Relaxed structures from a DFT study of the reaction GeH4(g) → GeH3* + H* (dissociative adsorption; GeH3 goes to the Ga atom and H to the Si atom) at the two atoms of one dimer (bare Si and bare Ga) on clean Si(001)-2×1

They can include metastable forms and reference structures, such as a clean host or a free molecule. Learned potentials proposed many of the starting structures, and made any amorphous part.

A slab (GaGeH36Si111, net moment 1 μB), relaxed in r2SCAN+rVV10 with the first 64 atoms held:
149
Lattice="15.3748 0 0 0 15.3748 0 0 0 25" pbc="T T F"
H 1.922 0.789 6
H 5.766 0.789 6
H 9.609 0.789 6
H 13.453 0.789 6
H 1.922 3.055 6
H 5.766 3.055 6
H 9.609 3.055 6
H 13.453 3.055 6
H 1.922 4.633 6
H 5.766 4.633 6
H 9.609 4.633 6
H 13.453 4.633 6
H 1.922 6.899 6
H 5.766 6.899 6
H 9.609 6.899 6
H 13.453 6.899 6
H 1.922 8.476 6
H 5.766 8.476 6
H 9.609 8.476 6
H 13.453 8.476 6
H 1.922 10.742 6
H 5.766 10.742 6
H 9.609 10.742 6
H 13.453 10.742 6
H 1.922 12.32 6
H 5.766 12.32 6
H 9.609 12.32 6
H 13.453 12.32 6
H 1.922 14.586 6
H 5.766 14.586 6
H 9.609 14.586 6
H 13.453 14.586 6
Si 1.922 1.922 6.968
Si 5.766 1.922 6.968
Si 9.609 1.922 6.968
Si 13.453 1.922 6.968
Si 1.922 5.766 6.968
Si 5.766 5.766 6.968
Si 9.609 5.766 6.968
Si 13.453 5.766 6.968
Si 1.922 9.609 6.968
Si 5.766 9.609 6.968
Si 9.609 9.609 6.968
Si 13.453 9.609 6.968
Si 1.922 13.453 6.968
Si 5.766 13.453 6.968
Si 9.609 13.453 6.968
Si 13.453 13.453 6.968
Si 0 1.922 8.327
Si 3.844 1.922 8.327
Si 7.687 1.922 8.327
Si 11.531 1.922 8.327
Si 0 5.766 8.327
Si 3.844 5.766 8.327
Si 7.687 5.766 8.327
Si 11.531 5.766 8.327
Si 0 9.609 8.327
Si 3.844 9.609 8.327
Si 7.687 9.609 8.327
Si 11.531 9.609 8.327
Si 0 13.453 8.327
Si 3.844 13.453 8.327
Si 7.687 13.453 8.327
Si 11.531 13.453 8.327
Si 3.906 0 9.682
Si 7.671 0 9.687
Si 11.597 0 9.679
Si 15.361 0 9.688
Si 3.864 3.838 9.677
Si 7.639 3.843 9.687
Si 11.544 3.843 9.688
Si 15.323 3.838 9.675
Si 3.892 7.687 9.685
Si 7.666 7.687 9.689
Si 11.58 7.687 9.689
Si 15.349 7.687 9.687
Si 3.864 11.536 9.677
Si 7.638 11.532 9.686
Si 11.544 11.531 9.688
Si 15.322 11.537 9.675
Si 1.956 -0.001 10.948
Si 9.644 0 10.936
Si 1.902 3.837 10.937
Si 1.901 11.537 10.936
Si 9.584 3.856 10.971
Si 1.937 7.688 10.952
Si 9.627 7.688 10.961
Si 9.584 11.519 10.97
Si 5.79 0 11.142
Si 13.481 0 11.14
Si 5.74 3.829 11.126
Si 13.436 3.827 11.12
Si 5.777 7.688 11.137
Si 13.468 7.688 11.145
Si 5.74 11.546 11.125
Si 13.436 11.548 11.119
Si 1.916 1.922 12.273
Si 9.608 1.915 12.276
Si 1.89 5.757 12.26
Si 9.584 5.781 12.308
Si 1.89 9.618 12.262
Si 9.584 9.595 12.307
Si 1.916 13.451 12.273
Si 9.608 13.46 12.274
Si 13.446 1.919 12.548
Si 5.776 5.745 12.521
Si 13.474 5.736 12.52
Si 5.776 9.63 12.521
Si 13.474 9.639 12.52
Si 13.447 13.456 12.549
Si 5.759 1.918 12.552
Si 5.759 13.457 12.552
Si 3.733 1.802 13.815
Si 11.426 1.78 13.818
Si 0.096 2.023 13.804
Si 7.786 2.013 13.807
Si 0.11 5.65 13.788
Si 7.765 5.699 13.812
Si 11.473 5.732 13.781
Si 3.746 5.774 13.751
Si 3.746 9.601 13.752
Si 11.473 9.644 13.781
Si 0.11 9.725 13.789
Si 7.765 9.676 13.812
Si 0.096 13.349 13.806
Si 7.786 13.361 13.806
Si 3.732 13.572 13.815
Si 11.425 13.595 13.817
Si 0.978 -0.001 14.537
Si 2.8 3.799 14.544
Si 10.491 3.775 14.512
Si 2.799 11.576 14.545
Si 10.49 11.601 14.512
Si 8.689 0 14.551
Si 0.722 7.687 14.763
Ga 10.594 7.689 14.839
Si 3.021 7.687 14.883
Si 8.189 7.687 14.98
Si 8.28 3.846 15.235
Si 8.28 11.529 15.236
Si 3.2 0 15.273
Si 10.916 0 15.301
Si 0.584 3.839 15.266
Si 0.582 11.534 15.27
H 13.643 7.649 16.278
H 11.175 7.709 16.695
Ge 12.589 7.6 17.372
H 12.579 6.272 18.105
H 12.673 8.792 18.307

A slab (GaGeH36Si111, net moment 1 μB), relaxed in r2SCAN+rVV10 with the first 64 atoms held:
149
Lattice="15.3748 0 0 0 15.3748 0 0 0 25" pbc="T T F"
H 1.922 0.789 6
H 5.766 0.789 6
H 9.609 0.789 6
H 13.453 0.789 6
H 1.922 3.055 6
H 5.766 3.055 6
H 9.609 3.055 6
H 13.453 3.055 6
H 1.922 4.633 6
H 5.766 4.633 6
H 9.609 4.633 6
H 13.453 4.633 6
H 1.922 6.899 6
H 5.766 6.899 6
H 9.609 6.899 6
H 13.453 6.899 6
H 1.922 8.476 6
H 5.766 8.476 6
H 9.609 8.476 6
H 13.453 8.476 6
H 1.922 10.742 6
H 5.766 10.742 6
H 9.609 10.742 6
H 13.453 10.742 6
H 1.922 12.32 6
H 5.766 12.32 6
H 9.609 12.32 6
H 13.453 12.32 6
H 1.922 14.586 6
H 5.766 14.586 6
H 9.609 14.586 6
H 13.453 14.586 6
Si 1.922 1.922 6.968
Si 5.766 1.922 6.968
Si 9.609 1.922 6.968
Si 13.453 1.922 6.968
Si 1.922 5.766 6.968
Si 5.766 5.766 6.968
Si 9.609 5.766 6.968
Si 13.453 5.766 6.968
Si 1.922 9.609 6.968
Si 5.766 9.609 6.968
Si 9.609 9.609 6.968
Si 13.453 9.609 6.968
Si 1.922 13.453 6.968
Si 5.766 13.453 6.968
Si 9.609 13.453 6.968
Si 13.453 13.453 6.968
Si 0 1.922 8.327
Si 3.844 1.922 8.327
Si 7.687 1.922 8.327
Si 11.531 1.922 8.327
Si 0 5.766 8.327
Si 3.844 5.766 8.327
Si 7.687 5.766 8.327
Si 11.531 5.766 8.327
Si 0 9.609 8.327
Si 3.844 9.609 8.327
Si 7.687 9.609 8.327
Si 11.531 9.609 8.327
Si 0 13.453 8.327
Si 3.844 13.453 8.327
Si 7.687 13.453 8.327
Si 11.531 13.453 8.327
Si 3.907 0 9.681
Si 7.673 0 9.686
Si 11.599 0 9.68
Si 15.36 0 9.686
Si 3.862 3.841 9.681
Si 7.632 3.845 9.689
Si 11.541 3.844 9.689
Si 15.318 3.839 9.673
Si 3.906 7.687 9.68
Si 7.667 7.687 9.687
Si 11.579 7.687 9.688
Si 15.353 7.687 9.686
Si 3.863 11.533 9.681
Si 7.633 11.53 9.689
Si 11.541 11.531 9.689
Si 15.318 11.536 9.673
Si 1.954 0 10.943
Si 9.647 0 10.938
Si 1.893 3.841 10.935
Si 1.95 7.688 10.938
Si 1.894 11.535 10.935
Si 9.581 3.857 10.97
Si 9.627 7.688 10.96
Si 9.581 11.517 10.97
Si 5.792 0 11.139
Si 13.483 0 11.143
Si 5.736 3.84 11.137
Si 13.435 3.827 11.12
Si 5.786 7.687 11.141
Si 13.47 7.688 11.139
Si 5.736 11.535 11.136
Si 13.435 11.548 11.12
Si 1.92 1.924 12.268
Si 9.612 1.916 12.276
Si 1.923 5.763 12.261
Si 9.58 5.782 12.305
Si 1.924 9.613 12.259
Si 9.581 9.593 12.307
Si 1.92 13.452 12.268
Si 9.612 13.458 12.275
Si 5.76 1.918 12.547
Si 13.476 5.741 12.516
Si 5.76 5.757 12.541
Si 5.761 9.618 12.54
Si 13.475 9.634 12.516
Si 5.761 13.456 12.547
Si 13.451 1.921 12.552
Si 13.451 13.454 12.552
Si 3.735 1.816 13.805
Si 11.43 1.785 13.819
Si 0.105 2.03 13.804
Si 7.785 2.012 13.804
Si 0.11 5.647 13.793
Si 7.764 5.708 13.815
Si 11.472 5.73 13.773
Si 3.736 5.869 13.794
Si 3.736 9.507 13.792
Si 11.473 9.646 13.775
Si 0.111 9.726 13.789
Si 7.764 9.666 13.816
Si 0.105 13.342 13.804
Si 7.786 13.361 13.804
Si 3.735 13.561 13.805
Si 11.429 13.591 13.819
Si 0.983 -0.001 14.539
Si 8.687 -0.001 14.547
Si 2.855 3.845 14.543
Si 10.489 3.777 14.511
Si 0.982 7.686 14.514
Si 2.856 11.531 14.542
Si 10.487 11.6 14.512
Ga 10.605 7.688 14.832
Si 8.201 7.687 14.999
Si 8.277 3.848 15.226
Si 3.202 7.689 15.242
Si 8.276 11.527 15.228
Si 3.206 0.001 15.261
Si 10.914 0.001 15.294
Si 0.626 3.843 15.267
Si 0.626 11.528 15.266
H 13.598 8.819 16.563
H 13.467 6.31 16.708
H 11.396 7.68 16.682
Ge 12.882 7.63 17.178
H 12.806 7.723 18.692

A slab (GaGeH36Si111, net moment 1 μB), relaxed in r2SCAN+rVV10 with the first 64 atoms held:
149
Lattice="15.3748 0 0 0 15.3748 0 0 0 25" pbc="T T F"
H 1.922 0.789 6
H 5.766 0.789 6
H 9.609 0.789 6
H 13.453 0.789 6
H 1.922 3.055 6
H 5.766 3.055 6
H 9.609 3.055 6
H 13.453 3.055 6
H 1.922 4.633 6
H 5.766 4.633 6
H 9.609 4.633 6
H 13.453 4.633 6
H 1.922 6.899 6
H 5.766 6.899 6
H 9.609 6.899 6
H 13.453 6.899 6
H 1.922 8.476 6
H 5.766 8.476 6
H 9.609 8.476 6
H 13.453 8.476 6
H 1.922 10.742 6
H 5.766 10.742 6
H 9.609 10.742 6
H 13.453 10.742 6
H 1.922 12.32 6
H 5.766 12.32 6
H 9.609 12.32 6
H 13.453 12.32 6
H 1.922 14.586 6
H 5.766 14.586 6
H 9.609 14.586 6
H 13.453 14.586 6
Si 1.922 1.922 6.968
Si 5.766 1.922 6.968
Si 9.609 1.922 6.968
Si 13.453 1.922 6.968
Si 1.922 5.766 6.968
Si 5.766 5.766 6.968
Si 9.609 5.766 6.968
Si 13.453 5.766 6.968
Si 1.922 9.609 6.968
Si 5.766 9.609 6.968
Si 9.609 9.609 6.968
Si 13.453 9.609 6.968
Si 1.922 13.453 6.968
Si 5.766 13.453 6.968
Si 9.609 13.453 6.968
Si 13.453 13.453 6.968
Si 0 1.922 8.327
Si 3.844 1.922 8.327
Si 7.687 1.922 8.327
Si 11.531 1.922 8.327
Si 0 5.766 8.327
Si 3.844 5.766 8.327
Si 7.687 5.766 8.327
Si 11.531 5.766 8.327
Si 0 9.609 8.327
Si 3.844 9.609 8.327
Si 7.687 9.609 8.327
Si 11.531 9.609 8.327
Si 0 13.453 8.327
Si 3.844 13.453 8.327
Si 7.687 13.453 8.327
Si 11.531 13.453 8.327
Si 7.675 0.004 9.689
Si 11.597 0.002 9.682
Si 3.86 3.843 9.682
Si 7.632 3.844 9.686
Si 11.546 3.844 9.687
Si 15.317 3.84 9.674
Si 3.902 7.689 9.677
Si 7.669 7.685 9.691
Si 11.587 7.685 9.686
Si 15.357 7.689 9.683
Si 3.861 11.531 9.687
Si 7.63 11.531 9.691
Si 11.538 11.533 9.694
Si 15.313 11.534 9.677
Si 3.902 15.371 9.674
Si 15.362 15.373 9.679
Si 1.893 3.844 10.938
Si 1.951 7.69 10.939
Si 1.889 11.528 10.939
Si 1.953 15.371 10.938
Si 9.647 0.005 10.952
Si 9.583 3.875 10.96
Si 9.635 7.7 10.958
Si 9.575 11.518 10.973
Si 5.738 3.847 11.134
Si 13.435 3.837 11.126
Si 5.781 7.698 11.135
Si 13.481 7.696 11.134
Si 5.737 11.522 11.144
Si 13.429 11.534 11.129
Si 5.785 15.358 11.128
Si 13.49 15.363 11.132
Si 1.92 1.92 12.259
Si 9.629 1.951 12.28
Si 1.917 5.766 12.263
Si 9.597 5.78 12.304
Si 1.917 9.609 12.272
Si 9.588 9.601 12.31
Si 1.92 13.451 12.265
Si 9.612 13.462 12.288
Si 5.722 1.907 12.516
Si 13.479 1.907 12.53
Si 5.739 5.77 12.533
Si 13.472 5.759 12.515
Si 13.446 9.625 12.537
Si 13.454 13.449 12.55
Si 5.773 9.61 12.561
Si 5.758 13.447 12.55
Si 11.476 1.744 13.807
Si 3.722 1.808 13.804
Si 7.744 1.912 13.753
Si 0.115 2.024 13.8
Si 0.104 5.659 13.792
Si 7.751 5.832 13.784
Si 3.726 5.881 13.8
Si 11.473 5.861 13.774
Si 3.737 9.499 13.801
Si 11.44 9.538 13.803
Si 7.795 9.632 13.82
Si 0.094 9.718 13.796
Si 0.106 13.341 13.804
Si 7.776 13.319 13.822
Si 3.731 13.554 13.803
Si 11.434 13.555 13.818
Si 2.848 3.848 14.528
Si 10.725 3.813 14.462
Si 0.97 7.691 14.541
Si 2.847 11.522 14.537
Si 10.525 11.536 14.508
Si 0.994 15.367 14.537
Si 8.701 15.314 14.55
Si 8.427 3.852 14.848
Si 8.31 7.711 15.087
Si 8.309 11.491 15.227
Si 0.624 3.846 15.254
Si 3.199 7.691 15.263
Ga 10.757 7.694 15.25
Si 0.622 11.525 15.261
Si 3.217 15.367 15.266
Si 10.926 15.35 15.288
H 7.553 7.683 16.375
H 13.627 7.572 16.753
Ge 12.158 7.555 17.213
H 11.964 6.249 17.99
H 11.99 8.713 18.198

A slab (GaGeH36Si111, net moment 1 μB), relaxed in r2SCAN+rVV10 with the first 64 atoms held:
149
Lattice="15.3748 0 0 0 15.3748 0 0 0 25" pbc="T T F"
H 1.922 0.789 6
H 5.766 0.789 6
H 9.609 0.789 6
H 13.453 0.789 6
H 1.922 3.055 6
H 5.766 3.055 6
H 9.609 3.055 6
H 13.453 3.055 6
H 1.922 4.633 6
H 5.766 4.633 6
H 9.609 4.633 6
H 13.453 4.633 6
H 1.922 6.899 6
H 5.766 6.899 6
H 9.609 6.899 6
H 13.453 6.899 6
H 1.922 8.476 6
H 5.766 8.476 6
H 9.609 8.476 6
H 13.453 8.476 6
H 1.922 10.742 6
H 5.766 10.742 6
H 9.609 10.742 6
H 13.453 10.742 6
H 1.922 12.32 6
H 5.766 12.32 6
H 9.609 12.32 6
H 13.453 12.32 6
H 1.922 14.586 6
H 5.766 14.586 6
H 9.609 14.586 6
H 13.453 14.586 6
Si 1.922 1.922 6.968
Si 5.766 1.922 6.968
Si 9.609 1.922 6.968
Si 13.453 1.922 6.968
Si 1.922 5.766 6.968
Si 5.766 5.766 6.968
Si 9.609 5.766 6.968
Si 13.453 5.766 6.968
Si 1.922 9.609 6.968
Si 5.766 9.609 6.968
Si 9.609 9.609 6.968
Si 13.453 9.609 6.968
Si 1.922 13.453 6.968
Si 5.766 13.453 6.968
Si 9.609 13.453 6.968
Si 13.453 13.453 6.968
Si 0 1.922 8.327
Si 3.844 1.922 8.327
Si 7.687 1.922 8.327
Si 11.531 1.922 8.327
Si 0 5.766 8.327
Si 3.844 5.766 8.327
Si 7.687 5.766 8.327
Si 11.531 5.766 8.327
Si 0 9.609 8.327
Si 3.844 9.609 8.327
Si 7.687 9.609 8.327
Si 11.531 9.609 8.327
Si 0 13.453 8.327
Si 3.844 13.453 8.327
Si 7.687 13.453 8.327
Si 11.531 13.453 8.327
Si 7.675 0.004 9.69
Si 11.597 0.002 9.683
Si 3.86 3.842 9.681
Si 7.634 3.844 9.688
Si 11.546 3.844 9.686
Si 15.316 3.84 9.674
Si 3.901 7.689 9.676
Si 7.669 7.686 9.69
Si 11.587 7.685 9.686
Si 15.356 7.689 9.684
Si 3.861 11.532 9.686
Si 7.632 11.53 9.692
Si 11.539 11.534 9.692
Si 15.312 11.534 9.678
Si 3.903 15.371 9.674
Si 15.362 15.372 9.679
Si 1.892 3.843 10.937
Si 1.951 7.689 10.938
Si 1.89 11.527 10.939
Si 1.953 15.37 10.937
Si 9.647 0.008 10.955
Si 9.586 3.879 10.964
Si 9.635 7.701 10.957
Si 9.58 11.519 10.974
Si 5.737 3.846 11.133
Si 13.432 3.836 11.126
Si 5.779 7.698 11.133
Si 13.479 7.696 11.136
Si 5.737 11.523 11.142
Si 13.428 11.534 11.13
Si 5.785 15.358 11.127
Si 13.489 15.362 11.133
Si 1.92 1.918 12.258
Si 9.631 1.955 12.284
Si 1.915 5.764 12.262
Si 9.601 5.785 12.308
Si 1.918 9.608 12.271
Si 9.596 9.601 12.308
Si 1.92 13.449 12.264
Si 9.612 13.463 12.289
Si 5.722 1.907 12.516
Si 13.477 1.907 12.531
Si 5.736 5.77 12.53
Si 13.464 5.757 12.516
Si 13.44 9.625 12.539
Si 5.757 13.448 12.549
Si 5.771 9.61 12.557
Si 13.454 13.448 12.551
Si 11.477 1.741 13.814
Si 3.722 1.807 13.804
Si 7.743 1.914 13.754
Si 0.114 2.021 13.799
Si 0.098 5.652 13.787
Si 7.746 5.839 13.779
Si 3.724 5.879 13.8
Si 11.47 5.862 13.789
Si 3.738 9.499 13.801
Si 11.439 9.53 13.817
Si 7.797 9.633 13.805
Si 0.092 9.72 13.79
Si 0.106 13.339 13.803
Si 7.775 13.321 13.821
Si 3.731 13.555 13.803
Si 11.432 13.551 13.819
Si 2.847 3.846 14.529
Si 10.718 3.808 14.461
Si 0.966 7.688 14.52
Si 2.848 11.523 14.535
Si 10.521 11.533 14.509
Si 0.994 15.366 14.538
Si 8.7 15.316 14.551
Si 8.421 3.858 14.846
Si 8.297 7.717 15.078
Si 8.304 11.488 15.22
Si 0.623 3.842 15.253
Si 3.184 7.689 15.253
Ga 10.744 7.688 15.27
Si 0.625 11.523 15.258
Si 10.924 15.346 15.29
Si 3.217 15.368 15.268
H 11.405 7.644 16.673
H 5.735 8.37 16.978
Ge 7.114 7.73 17.139
H 6.916 6.298 17.637
H 7.891 8.505 18.198

A slab (GaGeH36Si111, net moment 1 μB), relaxed in r2SCAN+rVV10 with the first 64 atoms held:
149
Lattice="15.3748 0 0 0 15.3748 0 0 0 25" pbc="T T F"
H 1.922 0.789 6
H 5.766 0.789 6
H 9.609 0.789 6
H 13.453 0.789 6
H 1.922 3.055 6
H 5.766 3.055 6
H 9.609 3.055 6
H 13.453 3.055 6
H 1.922 4.633 6
H 5.766 4.633 6
H 9.609 4.633 6
H 13.453 4.633 6
H 1.922 6.899 6
H 5.766 6.899 6
H 9.609 6.899 6
H 13.453 6.899 6
H 1.922 8.476 6
H 5.766 8.476 6
H 9.609 8.476 6
H 13.453 8.476 6
H 1.922 10.742 6
H 5.766 10.742 6
H 9.609 10.742 6
H 13.453 10.742 6
H 1.922 12.32 6
H 5.766 12.32 6
H 9.609 12.32 6
H 13.453 12.32 6
H 1.922 14.586 6
H 5.766 14.586 6
H 9.609 14.586 6
H 13.453 14.586 6
Si 1.922 1.922 6.968
Si 5.766 1.922 6.968
Si 9.609 1.922 6.968
Si 13.453 1.922 6.968
Si 1.922 5.766 6.968
Si 5.766 5.766 6.968
Si 9.609 5.766 6.968
Si 13.453 5.766 6.968
Si 1.922 9.609 6.968
Si 5.766 9.609 6.968
Si 9.609 9.609 6.968
Si 13.453 9.609 6.968
Si 1.922 13.453 6.968
Si 5.766 13.453 6.968
Si 9.609 13.453 6.968
Si 13.453 13.453 6.968
Si 0 1.922 8.327
Si 3.844 1.922 8.327
Si 7.687 1.922 8.327
Si 11.531 1.922 8.327
Si 0 5.766 8.327
Si 3.844 5.766 8.327
Si 7.687 5.766 8.327
Si 11.531 5.766 8.327
Si 0 9.609 8.327
Si 3.844 9.609 8.327
Si 7.687 9.609 8.327
Si 11.531 9.609 8.327
Si 0 13.453 8.327
Si 3.844 13.453 8.327
Si 7.687 13.453 8.327
Si 11.531 13.453 8.327
Si 7.675 0.004 9.689
Si 11.597 0.002 9.682
Si 3.86 3.843 9.681
Si 7.633 3.844 9.686
Si 11.546 3.844 9.687
Si 15.317 3.84 9.674
Si 3.902 7.689 9.677
Si 7.669 7.685 9.691
Si 11.587 7.685 9.686
Si 15.358 7.689 9.683
Si 3.861 11.532 9.687
Si 7.63 11.531 9.691
Si 11.538 11.533 9.694
Si 15.313 11.534 9.677
Si 3.902 15.371 9.674
Si 15.363 15.372 9.679
Si 1.893 3.844 10.938
Si 1.951 7.69 10.939
Si 1.889 11.528 10.939
Si 1.953 15.37 10.938
Si 9.647 0.005 10.952
Si 9.584 3.876 10.961
Si 9.635 7.7 10.958
Si 9.575 11.518 10.973
Si 5.738 3.846 11.133
Si 13.435 3.837 11.126
Si 5.781 7.698 11.135
Si 13.481 7.696 11.134
Si 5.737 11.523 11.143
Si 13.429 11.534 11.129
Si 5.785 15.358 11.128
Si 13.49 15.362 11.132
Si 1.92 1.92 12.259
Si 9.631 1.951 12.281
Si 1.917 5.766 12.263
Si 9.6 5.781 12.305
Si 1.917 9.609 12.272
Si 9.587 9.601 12.31
Si 1.92 13.45 12.265
Si 9.612 13.462 12.288
Si 5.722 1.907 12.515
Si 13.479 1.907 12.529
Si 5.739 5.77 12.532
Si 13.472 5.76 12.516
Si 13.446 9.624 12.536
Si 13.454 13.449 12.55
Si 5.773 9.61 12.56
Si 5.758 13.447 12.55
Si 11.477 1.743 13.808
Si 3.722 1.808 13.804
Si 7.745 1.91 13.751
Si 0.115 2.023 13.799
Si 0.104 5.658 13.792
Si 7.751 5.833 13.784
Si 3.726 5.88 13.801
Si 11.474 5.861 13.778
Si 3.737 9.499 13.8
Si 11.44 9.537 13.802
Si 7.794 9.632 13.819
Si 0.094 9.717 13.796
Si 0.106 13.34 13.804
Si 7.776 13.319 13.822
Si 3.731 13.554 13.803
Si 11.434 13.554 13.817
Si 2.848 3.847 14.529
Si 10.727 3.812 14.463
Si 0.971 7.69 14.54
Si 2.847 11.522 14.538
Si 10.525 11.535 14.507
Si 0.994 15.366 14.537
Si 8.702 15.313 14.55
Si 8.43 3.852 14.842
Si 8.309 7.712 15.086
Si 8.309 11.491 15.226
Si 0.624 3.844 15.254
Si 3.2 7.69 15.262
Ga 10.756 7.694 15.252
Si 0.622 11.525 15.261
Si 10.927 15.349 15.288
Si 3.217 15.368 15.266
H 7.552 7.683 16.373
H 13.6 7.572 16.817
Ge 12.122 7.609 17.241
H 11.88 6.359 18.09
H 11.956 8.828 18.151

A slab (GaGeH36Si111, net moment 1 μB), relaxed in r2SCAN+rVV10 with the first 64 atoms held:
149
Lattice="15.3748 0 0 0 15.3748 0 0 0 25" pbc="T T F"
H 1.922 0.789 6
H 5.766 0.789 6
H 9.609 0.789 6
H 13.453 0.789 6
H 1.922 3.055 6
H 5.766 3.055 6
H 9.609 3.055 6
H 13.453 3.055 6
H 1.922 4.633 6
H 5.766 4.633 6
H 9.609 4.633 6
H 13.453 4.633 6
H 1.922 6.899 6
H 5.766 6.899 6
H 9.609 6.899 6
H 13.453 6.899 6
H 1.922 8.476 6
H 5.766 8.476 6
H 9.609 8.476 6
H 13.453 8.476 6
H 1.922 10.742 6
H 5.766 10.742 6
H 9.609 10.742 6
H 13.453 10.742 6
H 1.922 12.32 6
H 5.766 12.32 6
H 9.609 12.32 6
H 13.453 12.32 6
H 1.922 14.586 6
H 5.766 14.586 6
H 9.609 14.586 6
H 13.453 14.586 6
Si 1.922 1.922 6.968
Si 5.766 1.922 6.968
Si 9.609 1.922 6.968
Si 13.453 1.922 6.968
Si 1.922 5.766 6.968
Si 5.766 5.766 6.968
Si 9.609 5.766 6.968
Si 13.453 5.766 6.968
Si 1.922 9.609 6.968
Si 5.766 9.609 6.968
Si 9.609 9.609 6.968
Si 13.453 9.609 6.968
Si 1.922 13.453 6.968
Si 5.766 13.453 6.968
Si 9.609 13.453 6.968
Si 13.453 13.453 6.968
Si 0 1.922 8.327
Si 3.844 1.922 8.327
Si 7.687 1.922 8.327
Si 11.531 1.922 8.327
Si 0 5.766 8.327
Si 3.844 5.766 8.327
Si 7.687 5.766 8.327
Si 11.531 5.766 8.327
Si 0 9.609 8.327
Si 3.844 9.609 8.327
Si 7.687 9.609 8.327
Si 11.531 9.609 8.327
Si 0 13.453 8.327
Si 3.844 13.453 8.327
Si 7.687 13.453 8.327
Si 11.531 13.453 8.327
Si 7.675 0.004 9.689
Si 11.597 0.002 9.683
Si 3.861 3.843 9.682
Si 7.633 3.844 9.686
Si 11.547 3.844 9.687
Si 15.317 3.84 9.674
Si 3.902 7.689 9.677
Si 7.669 7.685 9.691
Si 11.587 7.685 9.686
Si 15.358 7.689 9.683
Si 3.861 11.531 9.687
Si 7.63 11.531 9.69
Si 11.537 11.533 9.694
Si 15.313 11.534 9.677
Si 3.902 15.371 9.674
Si 15.363 15.372 9.679
Si 1.893 3.845 10.937
Si 1.951 7.69 10.94
Si 1.889 11.529 10.939
Si 1.953 15.371 10.937
Si 9.647 0.004 10.953
Si 9.584 3.875 10.961
Si 9.635 7.7 10.958
Si 9.574 11.518 10.973
Si 5.738 3.847 11.134
Si 13.435 3.837 11.126
Si 5.781 7.698 11.135
Si 13.481 7.696 11.133
Si 5.737 11.523 11.144
Si 13.429 11.534 11.129
Si 5.784 15.358 11.128
Si 13.49 15.362 11.132
Si 1.921 1.92 12.258
Si 9.631 1.951 12.281
Si 1.917 5.766 12.264
Si 9.599 5.78 12.305
Si 1.918 9.61 12.272
Si 9.586 9.601 12.308
Si 1.92 13.451 12.265
Si 9.612 13.46 12.289
Si 5.722 1.907 12.516
Si 13.48 1.907 12.529
Si 5.739 5.771 12.534
Si 13.473 5.759 12.515
Si 13.446 9.624 12.535
Si 13.455 13.448 12.549
Si 5.772 9.61 12.561
Si 5.758 13.447 12.55
Si 11.478 1.742 13.808
Si 3.722 1.808 13.804
Si 7.745 1.91 13.751
Si 0.116 2.022 13.799
Si 0.104 5.658 13.793
Si 7.752 5.834 13.786
Si 3.725 5.881 13.802
Si 11.475 5.86 13.776
Si 3.737 9.5 13.801
Si 11.439 9.537 13.798
Si 7.794 9.632 13.819
Si 0.094 9.717 13.796
Si 0.106 13.34 13.804
Si 7.775 13.318 13.822
Si 3.731 13.555 13.804
Si 11.435 13.552 13.818
Si 2.847 3.848 14.529
Si 10.729 3.811 14.463
Si 0.97 7.69 14.542
Si 2.847 11.523 14.539
Si 10.526 11.533 14.507
Si 0.995 15.366 14.537
Si 8.7 15.313 14.551
Si 8.43 3.851 14.843
Si 8.311 7.713 15.089
Si 8.31 11.49 15.226
Si 0.622 3.844 15.255
Si 3.199 7.691 15.263
Ga 10.758 7.693 15.25
Si 0.621 11.524 15.261
Si 10.926 15.348 15.287
Si 3.217 15.368 15.267
H 7.554 7.685 16.376
H 13.653 7.535 16.681
Ge 12.203 7.649 17.188
H 12.136 8.927 18.025
H 11.979 6.464 18.13
